Relaxed structures: P4/mmm TiAlN2(001) [rock salt (100)] on Pm-3m KMgF3(100)

9 cells of TiAlN2(001) on 5 of KMgF3(100), with [010] along [012]; the film is strained by +0.7% and +0.7% in the plane and −0.2% along its normal. The learned potential PET-MAD placed the film on the substrate, for up to three pairs of terminations. DFT then relaxed up to 6 Å on each side of the interface, with the rest of the substrate held and the rest of the film rigid, and the same atoms of each slab alone.

The strained slab of P4/mmm TiAlN2(001) [rock salt (100)] alone (27 Al, 54 N and 27 Ti atoms), relaxed in r2SCAN+rVV10:
108
Lattice="3.95 7.9 0 -7.9 3.95 0 0 0 24" pbc="T T F"
N -1.034 1.031 6.758
N -3.668 2.348 6.758
N -6.301 3.665 6.758
N 0.283 3.665 6.758
N -2.351 4.981 6.758
N -4.984 6.298 6.758
N 1.599 6.298 6.758
N -1.034 7.614 6.758
N -3.668 8.931 6.758
Al -1.692 3.006 6.868
Al -4.325 4.323 6.868
Al -6.959 5.639 6.868
Al -0.375 5.639 6.868
Al -3.009 6.956 6.868
Al -5.642 8.273 6.868
Al 0.941 8.273 6.868
Al -1.692 9.589 6.868
Al -4.325 10.906 6.868
Ti -1.033 1.03 8.908
Ti -3.666 2.347 8.908
N -1.691 3.006 8.915
Ti -6.3 3.664 8.908
Ti 0.284 3.664 8.908
N -4.325 4.322 8.915
Ti -2.35 4.981 8.908
N -6.958 5.639 8.915
N -0.375 5.639 8.915
Ti -4.983 6.297 8.908
Ti 1.6 6.297 8.908
N -3.008 6.956 8.915
Ti -1.033 7.614 8.908
N -5.641 8.272 8.915
N 0.942 8.272 8.914
Ti -3.667 8.931 8.908
N -1.691 9.589 8.915
N -4.325 10.906 8.915
N -1.032 1.03 11.01
N -3.666 2.347 11.01
Al -1.691 3.005 10.998
N -6.299 3.663 11.01
N 0.284 3.663 11.01
Al -4.324 4.322 10.998
N -2.349 4.98 11.01
Al -6.957 5.638 10.998
Al -0.374 5.638 10.998
N -4.982 6.296 11.01
N 1.601 6.297 11.01
Al -3.008 6.955 10.998
N -1.033 7.613 11.01
Al -5.641 8.272 10.998
Al 0.942 8.272 10.998
N -3.666 8.93 11.01
Al -1.691 9.588 10.998
Al -4.324 10.905 10.998
Ti -1.032 1.029 13.089
Ti -3.665 2.346 13.089
N -1.69 3.004 13.089
Ti -6.299 3.663 13.089
Ti 0.285 3.663 13.089
N -4.324 4.321 13.089
Ti -2.349 4.979 13.089
N -6.957 5.638 13.089
N -0.374 5.638 13.089
Ti -4.982 6.296 13.089
Ti 1.601 6.296 13.089
N -3.007 6.954 13.089
Ti -1.032 7.613 13.089
N -5.64 8.271 13.089
N 0.943 8.271 13.089
Ti -3.665 8.929 13.089
N -1.69 9.588 13.089
N -4.324 10.904 13.089
N -1.033 1.03 15.158
N -3.667 2.346 15.158
Al -1.689 3.005 15.159
N -6.3 3.663 15.158
N 0.283 3.663 15.158
Al -4.323 4.321 15.159
N -2.35 4.98 15.158
Al -6.956 5.638 15.159
Al -0.373 5.638 15.159
N -4.983 6.296 15.158
N 1.6 6.296 15.158
Al -3.006 6.955 15.159
N -1.033 7.613 15.158
Al -5.639 8.271 15.159
Al 0.944 8.271 15.159
N -3.667 8.93 15.158
Al -1.689 9.588 15.159
Al -4.323 10.905 15.159
Ti -1.037 1.029 17.157
Ti -3.67 2.345 17.157
N -1.695 3.004 17.201
Ti -6.303 3.662 17.157
Ti 0.28 3.662 17.157
N -4.328 4.321 17.201
Ti -2.353 4.979 17.157
N -6.962 5.638 17.201
N -0.378 5.638 17.201
Ti -4.987 6.295 17.157
Ti 1.597 6.295 17.157
N -3.011 6.954 17.201
Ti -1.036 7.612 17.157
N -5.645 8.271 17.201
N 0.939 8.271 17.201
Ti -3.67 8.929 17.157
N -1.695 9.588 17.201
N -4.328 10.904 17.201

The interface (27 Al, 75 F, 25 K, 25 Mg, 54 N and 27 Ti atoms), relaxed in r2SCAN+rVV10:
233
Lattice="3.95 7.9 0 -7.9 3.95 0 0 0 44.8" pbc="T T F"
F -1.979 1.975 6.897
F -5.929 5.925 6.897
F -1.979 5.925 6.897
F 1.971 5.925 6.897
F -1.979 9.875 6.897
K -3.951 3.949 6.972
K -0.001 3.949 6.972
K -3.951 7.899 6.972
K -0.001 7.899 6.972
K 3.949 7.899 6.972
Mg -1.978 1.975 8.876
F -0.002 1.975 8.891
F -5.926 3.95 8.893
F -1.976 3.95 8.893
F 1.974 3.95 8.893
Mg -5.928 5.925 8.876
F -3.952 5.925 8.891
Mg -1.978 5.925 8.876
F -0.002 5.925 8.891
Mg 1.972 5.925 8.876
F -1.976 7.9 8.893
F 1.974 7.9 8.893
F -3.952 9.875 8.891
Mg -1.978 9.875 8.876
F -0.002 9.875 8.891
F -1.977 1.975 10.869
K -3.953 3.946 10.88
K -0.003 3.946 10.88
F -5.927 5.925 10.869
F -1.977 5.925 10.869
F 1.973 5.925 10.869
K -3.953 7.896 10.88
K -0.003 7.896 10.88
K 3.947 7.896 10.88
F -1.977 9.875 10.869
F -3.95 1.975 12.855
Mg -1.975 1.975 12.855
F 0 1.975 12.855
F -5.925 3.95 12.855
F -1.975 3.95 12.855
F 1.975 3.95 12.855
Mg -5.925 5.925 12.855
F -3.95 5.925 12.855
Mg -1.975 5.925 12.855
F 0 5.925 12.855
Mg 1.975 5.925 12.855
F -1.975 7.9 12.855
F 1.975 7.9 12.855
F -3.95 9.875 12.855
Mg -1.975 9.875 12.855
K 0 0 14.83
F -1.975 1.975 14.83
K -3.95 3.95 14.83
K 0 3.95 14.83
F -5.925 5.925 14.83
F -1.975 5.925 14.83
F 1.975 5.925 14.83
K -3.95 7.9 14.83
K 0 7.9 14.83
F -1.975 9.875 14.83
F -3.95 1.975 16.805
Mg -1.975 1.975 16.805
F 0 1.975 16.805
F -5.925 3.95 16.805
F -1.975 3.95 16.805
F 1.975 3.95 16.805
Mg -5.925 5.925 16.805
F -3.95 5.925 16.805
Mg -1.975 5.925 16.805
F 0 5.925 16.805
Mg 1.975 5.925 16.805
F -1.975 7.9 16.805
F 1.975 7.9 16.805
F -3.95 9.875 16.805
Mg -1.975 9.875 16.805
K 0 0 18.78
F -1.975 1.975 18.78
K -3.95 3.95 18.78
K 0 3.95 18.78
F -5.925 5.925 18.78
F -1.975 5.925 18.78
F 1.975 5.925 18.78
K -3.95 7.9 18.78
K 0 7.9 18.78
F -1.975 9.875 18.78
F -3.931 1.966 20.765
Mg -1.973 1.974 20.8
F -0.016 1.983 20.766
F -5.924 3.95 20.754
F -1.982 3.932 20.765
F 1.973 3.962 20.781
Mg -5.942 5.928 20.758
F -3.962 5.922 20.78
Mg -1.977 5.906 20.758
F 0.001 5.925 20.754
Mg 1.979 5.943 20.757
F -1.971 7.886 20.78
F 1.985 7.917 20.765
F -3.936 9.877 20.781
Mg -1.955 9.871 20.757
F -1.96 5.785 22.727
F -6.06 5.91 22.727
F 1.961 6.062 22.725
K -3.949 7.899 22.712
F -1.832 9.889 22.725
K -3.975 3.946 22.784
K -7.867 3.952 22.784
K -0.002 3.977 22.785
K 0.005 7.871 22.783
F -1.971 1.975 22.908
F 2.007 4.031 24.546
F -4.027 5.954 24.547
F -2.006 7.819 24.541
F -3.866 9.842 24.539
F -5.917 3.946 24.745
Mg -2.067 5.89 24.666
F 0 5.929 24.745
Mg -5.955 6.017 24.666
Mg 2.071 5.96 24.662
Mg -1.935 9.779 24.663
Mg -1.967 1.972 24.965
F 0.006 2.268 25.017
F -2.263 3.946 25.019
F 2.281 7.9 25.014
F 0.009 9.573 25.016
N -1.956 1.968 27.244
Ti 0.048 2.597 27.357
Ti -2.585 3.972 27.358
N -3.25 5.925 27.384
N -5.896 7.214 27.386
Ti -3.928 7.893 27.427
Ti 2.624 7.863 27.357
N -1.962 8.57 27.388
Ti -0.01 9.238 27.358
N -4.606 9.86 27.39
N -4.591 3.3 27.482
N -7.219 4.586 27.482
N -0.622 4.603 27.483
Ti -5.202 5.221 27.481
Ti 1.3 5.213 27.483
Ti -1.255 6.618 27.482
N 0.664 7.231 27.482
Ti -2.657 10.566 27.484
Al -1.954 1.967 29.394
N 0.007 2.608 29.456
Al -4.564 3.278 29.498
N -2.595 3.928 29.456
Al -7.246 4.608 29.5
Al -0.644 4.576 29.499
N 1.363 5.246 29.492
N -5.233 5.284 29.491
Al -3.254 5.913 29.472
N -1.32 6.588 29.491
Al -5.909 7.217 29.471
Al 0.686 7.258 29.499
N -3.929 7.892 29.466
N 2.636 7.906 29.456
Al -1.949 8.566 29.472
N 0.035 9.227 29.456
Al -4.604 9.873 29.471
N -2.625 10.501 29.492
N -1.952 1.966 31.562
Ti -0.032 2.608 31.563
N -4.612 3.298 31.553
Ti -2.594 3.887 31.563
N -7.197 4.587 31.553
N -0.624 4.625 31.553
Ti 1.397 5.226 31.567
Ti -5.213 5.316 31.567
N -3.259 5.891 31.56
Ti -1.351 6.606 31.567
N -5.932 7.222 31.56
N 0.665 7.21 31.553
Ti -3.932 7.894 31.557
Ti 2.632 7.943 31.564
N -1.927 8.56 31.56
Ti 0.075 9.232 31.563
N -4.597 9.896 31.56
Ti -2.643 10.468 31.567
Al -1.954 1.967 33.642
N 0.021 2.625 33.642
Al -4.587 3.284 33.642
N -2.612 3.942 33.642
Al -7.221 4.601 33.642
Al -0.637 4.601 33.642
N -5.246 5.259 33.642
N 1.338 5.259 33.642
Al -3.271 5.917 33.642
N -1.296 6.575 33.642
Al -5.904 7.234 33.642
Al 0.68 7.234 33.642
N -3.929 7.892 33.642
N 2.655 7.892 33.642
Al -1.954 8.55 33.642
N 0.021 9.209 33.642
Al -4.587 9.867 33.642
N -2.612 10.525 33.642
N -1.954 1.967 35.708
Ti 0.021 2.626 35.716
N -4.588 3.284 35.708
Ti -2.612 3.942 35.716
N -7.221 4.601 35.708
N -0.638 4.601 35.708
Ti -5.245 5.259 35.716
Ti 1.338 5.259 35.716
N -3.271 5.917 35.708
Ti -1.295 6.576 35.716
N -5.904 7.234 35.708
N 0.679 7.234 35.708
Ti -3.929 7.892 35.716
Ti 2.655 7.892 35.716
N -1.954 8.55 35.708
Ti 0.021 9.209 35.716
N -4.588 9.867 35.708
Ti -2.612 10.526 35.716
Al -1.952 1.97 37.775
Al -4.586 3.287 37.775
Al -7.219 4.603 37.775
Al -0.636 4.603 37.775
Al -3.269 5.92 37.775
Al -5.902 7.237 37.775
Al 0.681 7.237 37.775
Al -1.952 8.553 37.775
Al -4.586 9.87 37.775
N 0.016 2.628 37.862
N -2.618 3.944 37.862
N -5.251 5.261 37.862
N 1.333 5.261 37.862
N -1.301 6.578 37.862
N -3.934 7.894 37.862
N 2.649 7.894 37.862
N 0.016 9.211 37.862
N -2.618 10.528 37.862

The strained slab of P4/mmm TiAlN2(001) [rock salt (100)] alone (27 Al, 54 N and 27 Ti atoms), relaxed in r2SCAN+rVV10:
108
Lattice="3.95 7.9 0 -7.9 3.95 0 0 0 24" pbc="T T F"
N -1.943 1.962 6.752
Ti 0.032 2.62 6.784
N -4.576 3.278 6.752
Ti -2.601 3.937 6.784
N -7.21 4.595 6.752
N -0.626 4.595 6.752
Ti -5.235 5.253 6.784
Ti 1.349 5.253 6.784
N -3.26 5.912 6.752
Ti -1.285 6.57 6.784
N -5.893 7.228 6.752
N 0.69 7.228 6.752
Ti -3.918 7.887 6.784
Ti 2.665 7.887 6.784
N -1.943 8.545 6.752
Ti 0.032 9.203 6.784
N -4.576 9.862 6.752
Ti -2.601 10.52 6.784
Al -1.943 1.962 8.827
N 0.032 2.62 8.815
Al -4.576 3.278 8.826
N -2.602 3.937 8.815
Al -7.21 4.595 8.826
Al -0.626 4.595 8.827
N -5.235 5.253 8.815
N 1.349 5.253 8.815
Al -3.26 5.912 8.826
N -1.285 6.57 8.815
Al -5.893 7.228 8.827
Al 0.69 7.228 8.826
N -3.918 7.887 8.815
N 2.665 7.887 8.815
Al -1.943 8.545 8.827
N 0.032 9.203 8.815
Al -4.576 9.862 8.826
N -2.602 10.52 8.815
N -1.943 1.962 10.901
Ti 0.032 2.62 10.906
N -4.576 3.278 10.901
Ti -2.602 3.937 10.906
N -7.21 4.595 10.901
N -0.626 4.595 10.901
Ti -5.234 5.253 10.906
Ti 1.349 5.254 10.906
N -3.26 5.912 10.9
Ti -1.285 6.57 10.906
N -5.893 7.228 10.901
N 0.69 7.228 10.901
Ti -3.918 7.886 10.906
Ti 2.665 7.886 10.906
N -1.943 8.545 10.901
Ti 0.032 9.203 10.906
N -4.576 9.861 10.901
Ti -2.602 10.52 10.906
Al -1.943 1.962 12.983
N 0.032 2.62 12.983
Al -4.576 3.278 12.983
N -2.601 3.937 12.983
Al -7.21 4.595 12.983
Al -0.626 4.595 12.983
N -5.235 5.253 12.983
N 1.349 5.253 12.983
Al -3.26 5.912 12.983
N -1.285 6.57 12.983
Al -5.893 7.228 12.983
Al 0.69 7.228 12.983
N -3.918 7.886 12.983
N 2.665 7.886 12.983
Al -1.943 8.545 12.983
N 0.032 9.203 12.983
Al -4.576 9.861 12.983
N -2.601 10.52 12.983
N -1.944 1.961 15.049
N -4.577 3.278 15.049
N -7.21 4.595 15.049
N -0.627 4.595 15.049
N -3.26 5.912 15.049
N -5.894 7.228 15.049
N 0.69 7.228 15.049
N -1.944 8.545 15.049
N -4.577 9.861 15.049
Ti 0.032 2.62 15.057
Ti -2.601 3.937 15.057
Ti -5.234 5.253 15.057
Ti 1.349 5.253 15.057
Ti -1.284 6.57 15.057
Ti -3.918 7.887 15.057
Ti 2.666 7.887 15.057
Ti 0.032 9.203 15.057
Ti -2.601 10.52 15.057
Al -1.942 1.964 17.116
Al -4.575 3.281 17.116
Al -7.208 4.597 17.116
Al -0.625 4.597 17.116
Al -3.258 5.914 17.116
Al -5.891 7.231 17.116
Al 0.692 7.231 17.116
Al -1.942 8.547 17.116
Al -4.575 9.864 17.116
N 0.027 2.622 17.203
N -2.607 3.939 17.203
N -5.24 5.255 17.203
N 1.343 5.255 17.203
N -1.29 6.572 17.203
N -3.923 7.888 17.203
N 2.66 7.888 17.203
N 0.027 9.205 17.203
N -2.607 10.522 17.203

The interface (27 Al, 75 F, 25 K, 25 Mg, 54 N and 27 Ti atoms), relaxed in r2SCAN+rVV10:
233
Lattice="3.95 7.9 0 -7.9 3.95 0 0 0 44.8" pbc="T T F"
F -3.953 1.976 6.773
F -0.003 1.976 6.773
F -5.934 3.95 6.773
F -1.984 3.95 6.773
F 1.966 3.949 6.773
F -3.953 5.926 6.773
F -0.003 5.926 6.773
F -1.984 7.899 6.773
F 1.966 7.899 6.773
F -3.953 9.876 6.773
Mg -1.979 1.976 6.883
Mg -5.929 5.926 6.883
Mg -1.979 5.926 6.883
Mg 1.971 5.926 6.883
Mg -1.979 9.876 6.883
F -1.976 1.975 8.822
K -3.953 3.949 8.767
K -0.003 3.949 8.767
F -5.926 5.925 8.822
F -1.976 5.925 8.822
F 1.974 5.925 8.822
K -3.953 7.899 8.767
K -0.003 7.899 8.767
K 3.947 7.899 8.767
F -1.976 9.875 8.822
Mg -1.974 1.976 10.802
F -0.002 1.974 10.794
F -5.929 3.951 10.795
F -1.979 3.95 10.795
F 1.971 3.95 10.795
Mg -5.924 5.926 10.802
F -3.952 5.925 10.794
Mg -1.974 5.926 10.802
F -0.002 5.924 10.794
Mg 1.976 5.926 10.802
F -1.979 7.901 10.795
F 1.971 7.901 10.795
F -3.952 9.874 10.794
Mg -1.974 9.876 10.802
F -0.002 9.874 10.794
K 0 0 12.783
F -1.975 1.975 12.783
K -3.95 3.95 12.783
K 0 3.95 12.783
F -5.925 5.925 12.783
F -1.975 5.925 12.783
F 1.975 5.925 12.783
K -3.95 7.9 12.783
K 0 7.9 12.783
F -1.975 9.875 12.783
F -3.95 1.975 14.758
Mg -1.975 1.975 14.758
F 0 1.975 14.758
F -5.925 3.95 14.758
F -1.975 3.95 14.758
F 1.975 3.95 14.758
Mg -5.925 5.925 14.758
F -3.95 5.925 14.758
Mg -1.975 5.925 14.758
F 0 5.925 14.758
Mg 1.975 5.925 14.758
F -1.975 7.9 14.758
F 1.975 7.9 14.758
F -3.95 9.875 14.758
Mg -1.975 9.875 14.758
K 0 0 16.733
F -1.975 1.975 16.733
K -3.95 3.95 16.733
K 0 3.95 16.733
F -5.925 5.925 16.733
F -1.975 5.925 16.733
F 1.975 5.925 16.733
K -3.95 7.9 16.733
K 0 7.9 16.733
F -1.975 9.875 16.733
F -3.95 1.975 18.708
Mg -1.975 1.975 18.708
F 0 1.975 18.708
F -5.925 3.95 18.708
F -1.975 3.95 18.708
F 1.975 3.95 18.708
Mg -5.925 5.925 18.708
F -3.95 5.925 18.708
Mg -1.975 5.925 18.708
F 0 5.925 18.708
Mg 1.975 5.925 18.708
F -1.975 7.9 18.708
F 1.975 7.9 18.708
F -3.95 9.875 18.708
Mg -1.975 9.875 18.708
F -1.986 2.037 20.696
K -7.887 3.944 20.707
K -3.982 3.949 20.691
K 0.035 3.956 20.692
F -5.922 5.927 20.687
F -1.962 5.867 20.697
F 1.925 5.971 20.699
K -3.959 7.91 20.708
K 0.001 7.902 20.708
F -1.921 9.833 20.699
Mg -1.95 2.01 22.643
F -5.914 3.941 22.608
F 1.973 3.966 22.61
Mg -1.993 5.899 22.645
F -3.946 9.879 22.582
F -0.023 2 22.674
Mg -5.921 5.928 22.682
F -3.92 5.909 22.679
Mg 1.97 5.955 22.695
F -1.96 7.841 22.715
F 1.967 7.968 22.715
Mg -1.962 9.855 22.697
F -3.889 1.99 22.771
F -0.053 5.918 22.767
F -1.972 3.954 22.928
F -5.921 5.925 24.588
F 1.993 5.995 24.597
F -1.987 9.819 24.6
K -4.002 8.009 24.703
K -3.887 11.76 24.7
K 0.231 3.91 24.762
K -4.161 4.011 24.767
K -0.007 7.893 24.776
F -1.445 1.968 25.434
F -2.441 5.981 25.424
Al -1.346 2.014 27.27
Al -2.531 5.946 27.265
N 0.686 2.667 27.582
N -1.937 3.982 27.563
N -4.557 5.303 27.581
N 2.018 5.263 27.634
N -0.582 6.614 27.572
N 3.319 7.902 27.563
N -3.24 7.964 27.562
N 0.657 9.249 27.575
N -1.937 10.607 27.632
Al -3.917 3.334 27.831
Al 0.047 4.633 27.829
Al -6.521 4.661 27.763
Al 1.36 7.222 27.767
Al -5.251 7.26 27.769
Al -1.285 8.646 27.769
Al -3.91 9.908 27.759
Ti 0.612 2.595 29.746
Ti -1.937 3.987 29.74
Ti -4.483 5.371 29.747
Ti -0.717 6.63 29.742
Ti -3.224 7.858 29.735
Ti 3.304 8.007 29.734
Ti 0.795 9.235 29.743
N -1.296 2.04 29.815
N -3.927 3.321 29.777
N -6.514 4.643 29.756
N 0.056 4.645 29.777
Ti 2.068 5.306 29.774
N -2.576 5.928 29.816
N 1.337 7.244 29.754
N -5.257 7.277 29.758
N -1.26 8.625 29.755
N -3.91 9.908 29.77
Ti -1.991 10.569 29.773
Al -3.911 3.327 31.814
Al -6.54 4.648 31.828
Al 0.04 4.641 31.814
N -0.616 6.622 31.848
Al -5.232 7.271 31.826
Al 1.35 7.272 31.825
N -3.251 7.937 31.845
N 3.33 7.931 31.845
Al -1.272 8.597 31.824
N 0.695 9.245 31.848
Al -3.91 9.909 31.835
Al -1.283 2.014 31.862
N 0.7 2.663 31.85
N -1.936 3.984 31.858
N -4.571 5.305 31.85
N 2.018 5.299 31.856
Al -2.589 5.955 31.863
N -1.94 10.57 31.856
N -1.277 2.009 33.928
Ti 0.698 2.668 33.928
N -3.911 3.326 33.928
Ti -1.936 3.984 33.928
N -6.544 4.643 33.928
N 0.039 4.643 33.928
Ti -4.569 5.301 33.928
Ti 2.014 5.301 33.928
N -2.594 5.959 33.928
Ti -0.619 6.618 33.928
N -5.227 7.276 33.928
N 1.356 7.276 33.928
Ti -3.252 7.934 33.928
Ti 3.331 7.934 33.928
N -1.277 8.593 33.928
Ti 0.698 9.251 33.928
N -3.911 9.909 33.928
Ti -1.936 10.568 33.928
Al -1.276 2.01 35.998
N 0.696 2.668 35.998
Al -3.91 3.326 35.998
N -1.937 3.985 35.998
Al -6.543 4.643 35.998
Al 0.04 4.643 35.998
N -4.57 5.301 35.998
N 2.013 5.301 35.998
Al -2.593 5.96 35.998
N -0.62 6.618 35.998
Al -5.226 7.276 35.998
Al 1.357 7.276 35.998
N -3.254 7.935 35.998
N 3.33 7.935 35.998
Al -1.276 8.593 35.998
N 0.696 9.251 35.998
Al -3.91 9.91 35.998
N -1.937 10.568 35.998
N -1.282 2.009 38.041
Ti 0.693 2.667 37.996
N -3.915 3.326 38.041
Ti -1.94 3.983 37.996
N -6.548 4.642 38.041
N 0.035 4.642 38.041
Ti -4.573 5.3 37.996
Ti 2.01 5.3 37.996
N -2.598 5.959 38.041
Ti -0.623 6.617 37.996
N -5.232 7.276 38.041
N 1.352 7.276 38.041
Ti -3.257 7.934 37.996
Ti 3.327 7.933 37.996
N -1.282 8.592 38.041
Ti 0.693 9.25 37.996
N -3.915 9.909 38.041
Ti -1.94 10.567 37.996
